Relaxed structures: Fm-3m Au(100) on Pmmn RuB2(110)

8 cells of Au(100) on 3 of RuB2(110), with [001] along [001]; the film is strained by −0.5% and −1.8% in the plane and +1.8% along its normal. The learned potential PET-MAD placed the film on the substrate, for up to three pairs of terminations. DFT then relaxed up to 6 Å on each side of the interface, with the rest of the substrate held and the rest of the film rigid, and the same atoms of each slab alone.

The interface (Au48B60Ru30), relaxed in r2SCAN+rVV10:
138
Lattice="4.0377 0 0 0 16.3658 0 0 0 38.4" pbc="T T F"
B 2.603 1.454 7.699
B 1.439 4.181 7.699
B 2.603 6.909 7.699
B 1.439 9.636 7.699
B 2.603 12.364 7.699
B 1.439 15.091 7.699
Ru 0.62 0.614 8.091
Ru 3.424 3.344 8.091
Ru 0.62 6.069 8.091
Ru 3.424 8.799 8.091
Ru 0.62 11.524 8.091
Ru 3.424 14.255 8.091
B 1.445 2.57 8.361
B 2.6 5.298 8.356
B 1.445 8.025 8.361
B 2.6 10.753 8.356
B 1.445 13.48 8.361
B 2.6 16.208 8.356
B 1.463 0.214 9.985
B 2.577 2.943 9.985
B 1.463 5.67 9.985
B 2.577 8.398 9.985
B 1.463 11.125 9.985
B 2.577 13.854 9.985
Ru 0.616 2.172 10.498
Ru 3.424 4.9 10.499
Ru 0.616 7.628 10.498
Ru 3.424 10.355 10.499
Ru 0.616 13.083 10.498
Ru 3.424 15.81 10.499
B 2.571 1.389 10.939
B 1.47 4.117 10.938
B 2.571 6.844 10.939
B 1.47 9.572 10.938
B 2.571 12.3 10.939
B 1.47 15.027 10.938
B 1.463 1.726 12.416
B 2.575 4.454 12.416
B 1.463 7.182 12.416
B 2.575 9.909 12.416
B 1.463 12.637 12.416
B 2.575 15.365 12.416
Ru 3.42 0.954 12.891
Ru 0.618 3.682 12.891
Ru 3.42 6.41 12.891
Ru 0.618 9.137 12.891
Ru 3.42 11.865 12.891
Ru 0.618 14.592 12.891
B 1.463 0.182 13.367
B 2.575 2.91 13.367
B 1.463 5.637 13.367
B 2.575 8.365 13.367
B 1.463 11.093 13.367
B 2.575 13.82 13.367
B 1.483 3.254 14.844
B 2.554 11.437 14.844
B 1.472 14.168 14.85
B 2.577 0.52 14.851
B 2.565 5.985 14.85
B 1.46 8.702 14.851
Ru 3.444 2.462 15.292
Ru 0.614 5.197 15.311
Ru 3.417 7.924 15.323
Ru 0.593 10.645 15.292
Ru 3.422 13.38 15.311
Ru 0.62 16.107 15.323
B 1.486 1.704 15.796
B 2.578 4.432 15.802
B 1.456 7.157 15.827
B 2.551 9.887 15.796
B 1.459 12.614 15.802
B 2.581 15.34 15.827
B 2.623 2.065 17.328
B 1.412 10.248 17.328
B 1.486 4.788 17.355
B 2.565 7.533 17.382
B 2.55 12.971 17.354
B 1.471 15.716 17.381
Ru 0.643 1.327 17.694
Ru 3.475 4.025 17.667
Ru 0.606 6.729 17.72
Ru 3.392 9.511 17.695
Ru 0.561 12.208 17.666
Ru 3.43 14.912 17.72
B 2.62 0.512 18.206
B 1.496 3.218 18.188
B 2.587 5.944 18.201
B 1.415 8.695 18.206
B 2.54 11.401 18.189
B 1.448 14.127 18.2
Au 3.758 0.188 20.11
Au 0.27 8.371 20.109
Au 1.788 2.306 20.183
Au 2.238 10.49 20.182
Au 2.065 6.253 20.274
Au 1.96 14.438 20.274
Au 3.918 4.282 20.361
Au 0.105 12.467 20.359
Au 1.905 0.202 22.287
Au 3.914 2.171 22.335
Au 2.119 8.385 22.287
Au 0.109 10.354 22.334
Au 1.935 4.239 22.423
Au 0.017 6.364 22.361
Au 2.088 12.422 22.421
Au 4.006 14.547 22.362
Au 3.999 0.171 24.448
Au 2.019 6.319 24.446
Au 0.023 8.354 24.448
Au 2.003 14.501 24.446
Au 1.973 2.199 24.46
Au 4.002 4.258 24.458
Au 2.049 10.382 24.46
Au 0.02 12.44 24.458
Au 2.01 0.165 26.546
Au 4.029 2.21 26.546
Au 2.01 4.256 26.546
Au 4.029 6.302 26.546
Au 2.01 8.347 26.546
Au 4.029 10.393 26.546
Au 2.01 12.439 26.546
Au 4.029 14.485 26.546
Au 4.024 0.155 28.654
Au 2.006 2.201 28.654
Au 4.024 4.247 28.654
Au 2.006 6.292 28.654
Au 4.024 8.338 28.654
Au 2.006 10.384 28.654
Au 4.024 12.43 28.654
Au 2.006 14.475 28.654
Au 2.006 0.156 30.739
Au 4.025 2.201 30.739
Au 2.006 4.247 30.739
Au 4.025 6.293 30.739
Au 2.006 8.338 30.739
Au 4.025 10.384 30.739
Au 2.006 12.43 30.739
Au 4.025 14.476 30.739

The strained slab of Fm-3m Au(100) alone (Au48), relaxed in r2SCAN+rVV10:
48
Lattice="4.0377 0 0 0 16.3658 0 0 0 24" pbc="T T F"
Au 4.028 0.163 6.814
Au 2.009 2.209 6.814
Au 4.028 4.254 6.814
Au 2.009 6.3 6.814
Au 4.028 8.346 6.814
Au 2.009 10.392 6.814
Au 4.028 12.437 6.814
Au 2.009 14.483 6.814
Au 2.009 0.163 8.869
Au 4.027 2.209 8.869
Au 2.009 4.255 8.869
Au 4.027 6.3 8.869
Au 2.009 8.346 8.869
Au 4.027 10.392 8.869
Au 2.009 12.438 8.869
Au 4.027 14.483 8.869
Au 4.028 0.164 10.946
Au 2.009 2.21 10.946
Au 4.028 4.255 10.946
Au 2.009 6.301 10.946
Au 4.028 8.347 10.946
Au 2.009 10.393 10.946
Au 4.028 12.438 10.946
Au 2.009 14.484 10.946
Au 2.01 0.165 13.048
Au 4.029 2.21 13.048
Au 2.01 4.256 13.048
Au 4.029 6.302 13.048
Au 2.01 8.347 13.048
Au 4.029 10.393 13.048
Au 2.01 12.439 13.048
Au 4.029 14.485 13.048
Au 4.024 0.155 15.155
Au 2.006 2.201 15.155
Au 4.024 4.247 15.155
Au 2.006 6.292 15.155
Au 4.024 8.338 15.155
Au 2.006 10.384 15.155
Au 4.024 12.43 15.155
Au 2.006 14.475 15.155
Au 2.006 0.156 17.241
Au 4.025 2.201 17.241
Au 2.006 4.247 17.241
Au 4.025 6.293 17.241
Au 2.006 8.338 17.241
Au 4.025 10.384 17.241
Au 2.006 12.43 17.241
Au 4.025 14.476 17.241
